Relaxed structures from a DFT study of WCp2H2 adsorbed on α-cristobalite SiO2(101) with 4.9 single silanols per nm²

They can include metastable forms and reference structures, such as a clean host or a free molecule. Learned potentials proposed many of the starting structures, and made any amorphous part.

A slab (C10H28O64Si32W), relaxed in r2SCAN+rVV10 with the first 40 atoms held:
135
Lattice="12.8567 0 0 -2.0524 12.6918 0 0 0 29" pbc="T T F"
H 7.08 2.814 5
H 3.353 5.987 5
H -0.375 9.16 5
H 8.755 12.333 5
H 1.73 0.184 5.474
H 10.859 3.357 5.474
H 7.132 6.53 5.474
H 3.405 9.703 5.474
O 5.86 1.102 6.332
O 2.133 4.275 6.332
O 11.262 7.448 6.332
O 7.535 10.621 6.332
Si 6.589 2.542 6.355
Si 2.862 5.715 6.355
Si -0.866 8.888 6.355
Si 8.264 12.061 6.355
Si 2.254 0.294 6.843
O 9.267 0.518 6.773
Si 11.383 3.467 6.843
O 5.539 3.691 6.773
Si 7.656 6.64 6.843
O 1.812 6.864 6.773
Si 3.929 9.813 6.843
O 10.941 10.037 6.773
O 0 2.816 6.898
O 9.129 5.989 6.898
O 5.402 9.162 6.898
O 1.675 12.335 6.898
Si 5.232 0.017 7.345
O 2.383 1.84 7.29
Si 1.505 3.19 7.345
O 11.512 5.013 7.29
Si 10.634 6.363 7.345
O 7.785 8.186 7.29
Si 6.907 9.536 7.345
O 4.058 11.358 7.29
O 7.806 2.577 7.414
O 4.078 5.75 7.414
O 0.351 8.923 7.414
O 9.48 12.096 7.414
Si 10.779 11.238 7.849
Si 9.107 1.718 7.853
O 10.407 2.676 7.864
Si 5.377 4.894 7.852
O 6.681 5.846 7.865
Si 1.648 8.064 7.85
O 2.952 9.018 7.865
O -0.774 12.192 7.864
O 5.238 0.649 8.834
O 1.539 3.844 8.815
O 10.641 6.995 8.831
O 6.95 10.164 8.826
O 1.432 7.482 9.34
O 10.578 10.663 9.343
O 8.933 1.138 9.353
O 5.178 4.336 9.357
O 0.099 2.154 10.21
Si 4.615 0.403 10.301
Si 0.869 3.579 10.25
O 9.215 5.357 10.301
Si 10.004 6.773 10.295
O 5.481 8.52 10.263
Si 6.298 9.919 10.275
O 1.803 11.666 10.306
O -0.162 4.77 10.595
O 9.001 7.985 10.648
O 5.286 11.138 10.589
O 3.602 1.602 10.68
Si 9.426 1.355 10.881
Si 5.675 4.537 10.884
Si 1.947 7.66 10.864
Si 11.095 10.867 10.863
O 3.421 7.03 11.033
O 10.9 0.748 11.13
O 7.138 3.892 11.096
O -0.3 10.213 11.052
O -1.617 12.434 11.232
O 9.525 2.92 11.255
O 5.798 6.092 11.302
O 2.08 9.22 11.264
O 5.804 0.418 11.402
Si 12.453 1.113 11.353
O 2.03 3.595 11.373
Si 8.675 4.288 11.395
O 11.189 6.777 11.396
Si 4.942 7.46 11.369
O 7.448 9.932 11.405
Si 1.23 10.591 11.38
Si 5.077 12.239 11.75
O 8.382 0.574 11.844
Si 3.353 2.766 11.783
O 4.638 3.75 11.849
Si -0.365 5.89 11.751
O 0.921 6.869 11.833
Si 8.794 9.117 11.798
O 10.053 10.127 11.844
O -0.165 1.802 12.815
O 8.785 4.892 12.895
O 5.156 8.073 12.859
O 1.321 11.201 12.883
H 4.965 9.007 13.013
H 0.746 1.772 13.14
H 6.575 2.247 13.095
O 4.857 11.398 13.12
O 2.984 2.165 13.243
H -0.423 4.233 13.246
H 9.661 5.133 13.217
O -0.68 5.158 13.169
H 2.168 11.557 13.178
O 8.656 8.475 13.275
H 7.854 7.975 13.452
H 3.693 1.75 13.78
H 4.595 11.882 13.93
H 4.973 0.604 14.133
C 6.661 2.362 14.163
H 5.057 3.845 14.603
H 8.343 1.006 14.659
C 7.593 1.705 14.994
C 5.822 3.18 14.969
H 0.849 12.15 14.993
H 4.365 12.362 15.501
W 5.45 1.052 15.709
C 1.355 12.56 15.854
H 2.57 1.933 15.976
C 3.26 1.194 16.347
C 7.359 2.096 16.344
C 6.272 3.033 16.323
H 2.655 10.878 16.479
C 2.313 11.887 16.641
H 7.947 1.804 17.198
H 5.891 3.575 17.172
C 4.129 1.32 17.482
C 4.837 0.082 17.656
H 4.201 2.182 18.124
H 3.474 12.526 18.445

A slab (C10H28O64Si32W), relaxed in r2SCAN+rVV10 with the first 40 atoms held:
135
Lattice="12.8567 0 0 -2.0524 12.6918 0 0 0 29" pbc="T T F"
H 7.08 2.814 5
H 3.353 5.987 5
H -0.375 9.16 5
H 8.755 12.333 5
H 1.73 0.184 5.474
H 10.859 3.357 5.474
H 7.132 6.53 5.474
H 3.405 9.703 5.474
O 5.86 1.102 6.332
O 2.133 4.275 6.332
O 11.262 7.448 6.332
O 7.535 10.621 6.332
Si 6.589 2.542 6.355
Si 2.862 5.715 6.355
Si -0.866 8.888 6.355
Si 8.264 12.061 6.355
Si 2.254 0.294 6.843
O 9.267 0.518 6.773
Si 11.383 3.467 6.843
O 5.539 3.691 6.773
Si 7.656 6.64 6.843
O 1.812 6.864 6.773
Si 3.929 9.813 6.843
O 10.941 10.037 6.773
O 0 2.816 6.898
O 9.129 5.989 6.898
O 5.402 9.162 6.898
O 1.675 12.335 6.898
Si 5.232 0.017 7.345
O 2.383 1.84 7.29
Si 1.505 3.19 7.345
O 11.512 5.013 7.29
Si 10.634 6.363 7.345
O 7.785 8.186 7.29
Si 6.907 9.536 7.345
O 4.058 11.358 7.29
O 7.806 2.577 7.414
O 4.078 5.75 7.414
O 0.351 8.923 7.414
O 9.48 12.096 7.414
Si 9.108 1.721 7.85
Si 5.377 4.892 7.849
O 10.408 2.678 7.863
O 6.679 5.847 7.864
Si 1.649 8.062 7.851
O 2.951 9.019 7.864
Si 10.78 11.237 7.853
O -0.775 12.194 7.864
O 5.227 0.665 8.824
O 1.534 3.846 8.814
O 10.669 7.017 8.817
O 6.903 10.167 8.834
O 5.191 4.303 9.343
O 1.446 7.461 9.335
O 8.943 1.154 9.355
O 10.593 10.663 9.352
O 0.109 2.168 10.236
O 9.196 5.37 10.217
Si 4.596 0.442 10.29
Si 0.872 3.597 10.256
Si 9.996 6.779 10.256
O 5.469 8.548 10.323
Si 6.269 9.953 10.302
O 1.784 11.704 10.308
O -0.165 4.79 10.588
O 8.987 7.989 10.594
O 3.58 1.643 10.656
O 5.275 11.173 10.662
Si 9.435 1.393 10.88
Si 5.683 4.54 10.866
Si 1.94 7.67 10.863
Si 11.088 10.868 10.882
O 10.899 0.779 11.15
O 7.154 3.921 11.115
O 3.405 7.033 11.083
O -0.3 10.244 11.109
O 9.551 2.963 11.242
O 5.808 6.105 11.218
O 2.073 9.238 11.207
O -1.644 12.434 11.252
O 5.796 0.495 11.374
Si 12.455 1.13 11.378
O 2.035 3.64 11.375
Si 8.696 4.326 11.354
O 11.149 6.777 11.39
Si 4.931 7.453 11.395
O 7.456 9.972 11.4
Si 1.245 10.612 11.384
Si -0.386 5.911 11.739
O 8.376 0.642 11.842
Si 3.352 2.793 11.782
O 4.648 3.767 11.846
O 0.887 6.902 11.828
Si 8.77 9.1 11.756
O 10.041 10.096 11.844
Si 5.057 12.322 11.776
O -0.154 1.807 12.841
O 8.905 5.013 12.82
O 5.039 8.016 12.908
O 1.426 11.197 12.889
H 6.568 2.397 13.053
H 2.332 11.426 13.133
H 0.757 1.769 13.168
O 2.972 2.179 13.228
H 9.81 4.978 13.162
O -0.735 5.18 13.154
H 5.897 8.333 13.211
O 8.46 8.368 13.174
O 4.799 11.622 13.213
H -0.354 4.307 13.3
H 8.7 7.438 13.252
H 3.654 1.824 13.829
H 4.542 12.232 13.938
C 6.772 2.522 14.104
H 5.129 0.733 14.253
H 8.42 1.06 14.462
H 5.33 4.108 14.663
C 7.717 1.775 14.861
C 6.114 3.43 14.959
H 1.866 11.491 15.316
H 4.239 2.138 15.621
W 5.683 1.271 15.772
H 4.458 11.048 15.927
C 2.428 11.976 16.099
C 7.64 2.252 16.211
C 6.629 3.269 16.278
C 3.815 11.784 16.382
C 3.959 0.239 16.997
H 2.946 0.608 16.998
H 8.27 1.935 17.025
H 6.358 3.857 17.139
C 4.131 12.64 17.492
C 5 0.675 17.859
H 7.135 -0.001 17.993
H 4.897 1.375 18.672

A slab (C10H28O64Si32W), relaxed in r2SCAN+rVV10 with the first 40 atoms held:
135
Lattice="12.8567 0 0 -2.0524 12.6918 0 0 0 29" pbc="T T F"
H 7.08 2.814 5
H 3.353 5.987 5
H -0.375 9.16 5
H 8.755 12.333 5
H 1.73 0.184 5.474
H 10.859 3.357 5.474
H 7.132 6.53 5.474
H 3.405 9.703 5.474
O 5.86 1.102 6.332
O 2.133 4.275 6.332
O 11.262 7.448 6.332
O 7.535 10.621 6.332
Si 6.589 2.542 6.355
Si 2.862 5.715 6.355
Si -0.866 8.888 6.355
Si 8.264 12.061 6.355
Si 2.254 0.294 6.843
O 9.267 0.518 6.773
Si 11.383 3.467 6.843
O 5.539 3.691 6.773
Si 7.656 6.64 6.843
O 1.812 6.864 6.773
Si 3.929 9.813 6.843
O 10.941 10.037 6.773
O 0 2.816 6.898
O 9.129 5.989 6.898
O 5.402 9.162 6.898
O 1.675 12.335 6.898
Si 5.232 0.017 7.345
O 2.383 1.84 7.29
Si 1.505 3.19 7.345
O 11.512 5.013 7.29
Si 10.634 6.363 7.345
O 7.785 8.186 7.29
Si 6.907 9.536 7.345
O 4.058 11.358 7.29
O 7.806 2.577 7.414
O 4.078 5.75 7.414
O 0.351 8.923 7.414
O 9.48 12.096 7.414
Si 9.103 1.723 7.839
O 10.409 2.671 7.865
Si 5.379 4.891 7.851
O 6.679 5.85 7.862
Si 1.649 8.063 7.855
O 2.953 9.017 7.864
Si 10.779 11.239 7.856
O -0.773 12.191 7.864
O 5.255 0.644 8.831
O 1.547 3.808 8.833
O 10.682 7.011 8.818
O 6.913 10.157 8.839
O 8.867 1.149 9.325
O 5.208 4.296 9.34
O 1.442 7.493 9.354
O 10.578 10.694 9.367
O 9.214 5.336 10.201
O 1.751 11.655 10.234
Si 4.586 0.383 10.273
O 0.102 2.144 10.26
Si 0.901 3.554 10.287
Si 10.011 6.744 10.252
O 5.456 8.529 10.297
Si 6.264 9.929 10.299
O 3.57 1.586 10.623
O -0.123 4.763 10.602
O 8.994 7.952 10.584
O 5.289 11.16 10.664
Si 9.395 1.367 10.832
Si 5.686 4.518 10.872
Si 1.925 7.675 10.891
Si 11.051 10.884 10.905
O 10.845 0.684 11.002
O 7.165 3.914 11.124
O 3.396 7.052 11.1
O -0.332 10.273 11.13
O 9.562 2.927 11.216
O 5.799 6.089 11.221
Si 8.712 4.295 11.343
O 2.035 9.238 11.289
O 5.734 0.38 11.41
Si 12.359 1.131 11.373
O 2.055 3.564 11.417
O 11.159 6.739 11.39
Si 4.933 7.442 11.388
O 7.441 9.913 11.416
Si 1.22 10.626 11.374
O -1.712 12.436 11.351
Si 8.766 9.05 11.749
O 8.346 0.645 11.823
Si 3.389 2.714 11.782
O 4.64 3.74 11.82
Si -0.376 5.873 11.752
O 0.881 6.887 11.846
Si 5.048 12.305 11.789
O 10.015 10.074 11.855
O 12.468 1.921 12.78
O 8.954 4.983 12.805
O 1.412 11.33 12.834
O 5.077 8.035 12.889
H 9.869 4.956 13.124
H 8.286 12.015 13.081
O 3.228 2.017 13.233
O -0.732 5.13 13.156
H 8.706 7.352 13.205
H 5.968 8.167 13.229
O 8.494 8.293 13.168
H 3.223 1.054 13.261
H -0.405 4.226 13.261
H 2.277 11.239 13.252
O 4.79 11.681 13.263
H 12.192 1.472 13.617
H -1.07 12.173 13.702
H 5.556 11.494 13.816
C 8.077 12.07 14.136
H 9.34 1.45 14.392
C 9.553 0.486 14.826
C -1.261 12.182 14.761
H 8.553 10.007 14.877
C 8.208 11.005 15.096
H 11.711 1.535 15.172
H 10.97 10.079 15.203
H 1.355 1.565 15.348
C 1.041 0.578 15.649
C -1.675 11.07 15.568
W 9.591 12.624 15.743
C 9.349 0.13 16.176
C 7.741 11.481 16.37
H 8.957 0.779 16.942
C -1.707 11.492 16.941
C 0.772 0.158 16.97
H 11.388 0.896 17.106
H 7.661 10.913 17.282
H 0.841 0.776 17.85
H 10.916 10.885 17.8
